Relaxed structures: AgZnInTe3

In AgZnInTe3, every Zn atom was replaced by Mg, Cu or Hg. Each began in the structure of AgZnInTe3, and the atoms and the lattice relaxed within its symmetry.

AgZnInTe3 (Cm), relaxed in r2SCAN (VASP):
{"group": "Cm", "cell": {"a": 14.896, "b": 4.477, "c": 6.401, "beta": 115.43}, "sites": [["Ag", "2a", 0.0014, 0, 0.0039], ["In", "2a", 0.1708, 0.5, 0.6875], ["Te", "2a", 0.1764, 0, 0.4184], ["Te", "2a", 0.3395, 0.5, 0.115], ["Te", "2a", 0.4969, 0, 0.7454], ["Zn", "2a", 0.3409, 0, 0.346]]}

AgZnInTe3 (Cm), relaxed in PBEsol (VASP):
{"group": "Cm", "cell": {"a": 14.749, "b": 4.448, "c": 6.323, "beta": 115.29}, "sites": [["Ag", "2a", 0.0019, 0, 0.0037], ["In", "2a", 0.1706, 0.5, 0.6875], ["Te", "2a", 0.1752, 0, 0.414], ["Te", "2a", 0.3413, 0.5, 0.116], ["Te", "2a", 0.4961, 0, 0.7496], ["Zn", "2a", 0.341, 0, 0.3454]]}

AgZnInTe3 (Cm), relaxed in LDA (SIESTA):
{"group": "Cm", "cell": {"a": 14.56, "b": 4.413, "c": 6.248, "beta": 115.18}, "sites": [["Ag", "2a", 0.0024, 0, 0.0029], ["In", "2a", 0.1709, 0.5, 0.6881], ["Te", "2a", 0.1748, 0, 0.4125], ["Te", "2a", 0.3422, 0.5, 0.1186], ["Te", "2a", 0.4951, 0, 0.7501], ["Zn", "2a", 0.3405, 0, 0.344]]}

AgMgInTe3 (Cm), relaxed in LDA (SIESTA):
{"group": "Cm", "cell": {"a": 14.891, "b": 4.524, "c": 6.35, "beta": 115.14}, "sites": [["Ag", "2a", 0.0045, 0, 0.0015], ["In", "2a", 0.1686, 0.5, 0.6866], ["Mg", "2a", 0.3407, 0, 0.345], ["Te", "2a", 0.002, 0.5, 0.7684], ["Te", "2a", 0.1684, 0, 0.4183], ["Te", "2a", 0.3418, 0.5, 0.0964]]}

AgCuInTe3 (Cm), relaxed in PBEsol (VASP):
{"group": "Cm", "cell": {"a": 14.56, "b": 4.324, "c": 6.236, "beta": 115.14}, "sites": [["Ag", "2a", 0.0016, 0, 0.0082], ["Cu", "2a", 0.3392, 0, 0.3376], ["In", "2a", 0.1732, 0.5, 0.6941], ["Te", "2a", 0.1792, 0, 0.4095], ["Te", "2a", 0.3433, 0.5, 0.131], ["Te", "2a", 0.4895, 0, 0.7358]]}

AgCuInTe3 (Cm), relaxed in LDA (SIESTA):
{"group": "Cm", "cell": {"a": 14.429, "b": 4.301, "c": 6.179, "beta": 114.99}, "sites": [["Ag", "2a", 0.0022, 0, 0.0085], ["Cu", "2a", 0.3388, 0, 0.3361], ["In", "2a", 0.1732, 0.5, 0.6948], ["Te", "2a", 0.1788, 0, 0.4087], ["Te", "2a", 0.344, 0.5, 0.1314], ["Te", "2a", 0.4889, 0, 0.7365]]}

AgHgInTe3 (Cm), relaxed in PBEsol (VASP):
{"group": "Cm", "cell": {"a": 15.104, "b": 4.569, "c": 6.452, "beta": 115.27}, "sites": [["Ag", "2a", 0.0048, 0, 0.0019], ["Hg", "2a", 0.3409, 0, 0.3466], ["In", "2a", 0.1683, 0.5, 0.6861], ["Te", "2a", 0.0033, 0.5, 0.772], ["Te", "2a", 0.1668, 0, 0.4191], ["Te", "2a", 0.3419, 0.5, 0.0905]]}

AgHgInTe3 (Cm), relaxed in LDA (SIESTA):
{"group": "Cm", "cell": {"a": 14.855, "b": 4.528, "c": 6.351, "beta": 115.15}, "sites": [["Ag", "2a", 0.0052, 0, 0.0009], ["Hg", "2a", 0.3405, 0, 0.3448], ["In", "2a", 0.1685, 0.5, 0.6863], ["Te", "2a", 0.0018, 0.5, 0.7717], ["Te", "2a", 0.1671, 0, 0.4174], ["Te", "2a", 0.3429, 0.5, 0.0951]]}
